Computed properties of Sc3MnPd4 (P4/mmm)

Sc3MnPd4 was modelled from Ti3MnPd4 (P4/mmm; itself a constructed crystal) by replacing Ti by Sc.

The geometry is from PBEsol (VASP, 500 eV cutoff) under symmetry constraints. Single-point runs followed with MS-PBEl (VASP). Values from the machine-learned potential MACE-MPA-0 and r2SCAN (VASP) follow a separate relaxation.

Computing times, on virtual CPUs of a shared Intel Xeon server
Method | k-points | One run
PBEsol (VASP) | 12×12×3 | 2.6 min on 4 CPUs
MS-PBEl (VASP) | 12×12×3 | 10 min on 2 CPUs
r2SCAN (VASP) | 12×12×3 | 3.5 min on 8 CPUs
MACE-MPA-0 | n/a | under 1 s on 1 CPU
One run is the wall time to compute the 8-atom cell from scratch, at fixed geometry with those k-points, plus any analysis of its bands, orbitals and charges, which differs between methods.

A machine-learned potential finds that this structure, once disturbed, distorts and gains at least 8 meV per atom. The formation energy's elemental references include antiferromagnetic fcc Mn. MS-PBEl is a meta-GGA “made simple”, meant for molecules on metals. The density of states is a broadened average over interpolated bands, and can be 20% or more from the value at the Fermi level itself. Bulk Sc3MnPd4 was computed with parallel spins. At its relaxed geometry under PBEsol, one antiparallel start ends about 80 meV per magnetic atom higher, and no other order was tried.

data_Sc3MnPd4
_symmetry_space_group_name_H-M 'P4/mmm'
_symmetry_Int_Tables_number 123
_cell_length_a 3.37
_cell_length_b 3.37
_cell_length_c 11.716
_cell_angle_alpha 90
_cell_angle_beta 90
_cell_angle_gamma 90
loop_
_atom_site_label
_atom_site_fract_x
_atom_site_fract_y
_atom_site_fract_z
Sc1 0 0 0
Sc2 0.5 0.5 0.3642
Mn1 0 0 0.5
Pd1 0 0 0.2588
Pd2 0.5 0.5 0.1223

At 0 K, MACE-MPA-0 finds almost no stiffness against one strain.

Property | PBEsol | MACE-MPA-0 | MS-PBEl | r2SCAN
Formation energy (eV/atom) | −0.559 | −0.608 | n/a | −0.676
Spin moment per atom (μB) | 0.37 | n/a | 0.44 | 0.45
Volume per atom (Å³) | 16.63 | 17.48 | n/a | 17.50
Density of states at E_F (states/eV per atom) | 0.82 | n/a | 0.59 | 0.56

It has no band gap in PBEsol, and the states at the Fermi level are mainly Sc d, Mn d and Pd d.